Relaxed structures: La2CuP2O

Biaxial strain was applied to La2CuP2O in the (001) plane. Positive strain is tensile. Indices refer to the conventional cell of the ordered crystal (C2/m). The atoms and the rest of the lattice relaxed, so that the only stress is the imposed one.

La2CuP2O (C2/m), relaxed in PBEsol (VASP):
{"group": "C2/m", "cell": {"a": 14.944, "b": 4.123, "c": 9.948, "beta": 130.55}, "sites": [["Cu", "4i", 0.0979, 0.5, 0.8164], ["La", "4i", 0.1278, 0, 0.4506], ["La", "4i", 0.1714, 0, 0.112], ["O", "4i", 0.2221, 0.5, 0.5753], ["P", "4i", 0.0357, 0.5, 0.1386], ["P", "4i", 0.1463, 0, 0.7768]]}

La2CuP2O (C2/m), -0.5% biaxial strain in the (001) plane, relaxed in r2SCAN (VASP):
{"group": "C2/m", "cell": {"a": 15.033, "b": 4.131, "c": 10.025, "beta": 129.59}, "sites": [["Cu", "4i", 0.0939, 0.5, 0.8098], ["La", "4i", 0.1284, 0, 0.4518], ["La", "4i", 0.173, 0, 0.1132], ["O", "4i", 0.2224, 0.5, 0.5761], ["P", "4i", 0.0351, 0.5, 0.1363], ["P", "4i", 0.1436, 0, 0.7733]]}

La2CuP2O (C2/m), -0.5% biaxial strain in the (001) plane, relaxed in PBEsol (VASP):
{"group": "C2/m", "cell": {"a": 14.87, "b": 4.102, "c": 9.933, "beta": 130.16}, "sites": [["Cu", "4i", 0.097, 0.5, 0.8149], ["La", "4i", 0.1275, 0, 0.4507], ["La", "4i", 0.1714, 0, 0.1118], ["O", "4i", 0.2223, 0.5, 0.5759], ["P", "4i", 0.0357, 0.5, 0.1383], ["P", "4i", 0.146, 0, 0.7762]]}

La2CuP2O (C2/m), -1% biaxial strain in the (001) plane, relaxed in r2SCAN (VASP):
{"group": "C2/m", "cell": {"a": 14.957, "b": 4.111, "c": 10.015, "beta": 129.25}, "sites": [["Cu", "4i", 0.0933, 0.5, 0.8091], ["La", "4i", 0.1281, 0, 0.4517], ["La", "4i", 0.1731, 0, 0.1131], ["O", "4i", 0.2224, 0.5, 0.5764], ["P", "4i", 0.035, 0.5, 0.1359], ["P", "4i", 0.1434, 0, 0.7729]]}

La2CuP2O (C2/m), -1% biaxial strain in the (001) plane, relaxed in PBEsol (VASP):
{"group": "C2/m", "cell": {"a": 14.794, "b": 4.082, "c": 9.915, "beta": 129.74}, "sites": [["Cu", "4i", 0.0958, 0.5, 0.8131], ["La", "4i", 0.1273, 0, 0.451], ["La", "4i", 0.1714, 0, 0.1115], ["O", "4i", 0.2226, 0.5, 0.5766], ["P", "4i", 0.0358, 0.5, 0.1379], ["P", "4i", 0.1456, 0, 0.7755]]}

La2CuP2O (C2/m), -1.5% biaxial strain in the (001) plane, relaxed in r2SCAN (VASP):
{"group": "C2/m", "cell": {"a": 14.881, "b": 4.09, "c": 10.007, "beta": 128.91}, "sites": [["Cu", "4i", 0.0928, 0.5, 0.8085], ["La", "4i", 0.1278, 0, 0.4519], ["La", "4i", 0.173, 0, 0.1129], ["O", "4i", 0.2227, 0.5, 0.5769], ["P", "4i", 0.035, 0.5, 0.1356], ["P", "4i", 0.1433, 0, 0.7726]]}

La2CuP2O (C2/m), -1.5% biaxial strain in the (001) plane, relaxed in PBEsol (VASP):
{"group": "C2/m", "cell": {"a": 14.72, "b": 4.061, "c": 9.901, "beta": 129.34}, "sites": [["Cu", "4i", 0.095, 0.5, 0.8117], ["La", "4i", 0.1271, 0, 0.4511], ["La", "4i", 0.1715, 0, 0.1112], ["O", "4i", 0.2228, 0.5, 0.5772], ["P", "4i", 0.0357, 0.5, 0.1376], ["P", "4i", 0.1454, 0, 0.775]]}

La2CuP2O (C2/m), -1.5% biaxial strain in the (001) plane, other dimensions held, relaxed in r2SCAN (VASP):
{"group": "C2/m", "cell": {"a": 14.882, "b": 4.09, "c": 9.972, "beta": 129.5}, "sites": [["Cu", "4i", 0.0935, 0.5, 0.8091], ["La", "4i", 0.1274, 0, 0.4512], ["La", "4i", 0.1726, 0, 0.1125], ["O", "4i", 0.2223, 0.5, 0.5765], ["P", "4i", 0.0353, 0.5, 0.1365], ["P", "4i", 0.1438, 0, 0.773]]}

La2CuP2O (C2/m), -1.5% biaxial strain in the (001) plane, other dimensions held, relaxed in PBEsol (VASP):
{"group": "C2/m", "cell": {"a": 14.72, "b": 4.061, "c": 9.885, "beta": 130.12}, "sites": [["Cu", "4i", 0.0964, 0.5, 0.8141], ["La", "4i", 0.1265, 0, 0.4503], ["La", "4i", 0.171, 0, 0.1111], ["O", "4i", 0.2222, 0.5, 0.5765], ["P", "4i", 0.0363, 0.5, 0.1386], ["P", "4i", 0.1461, 0, 0.7758]]}
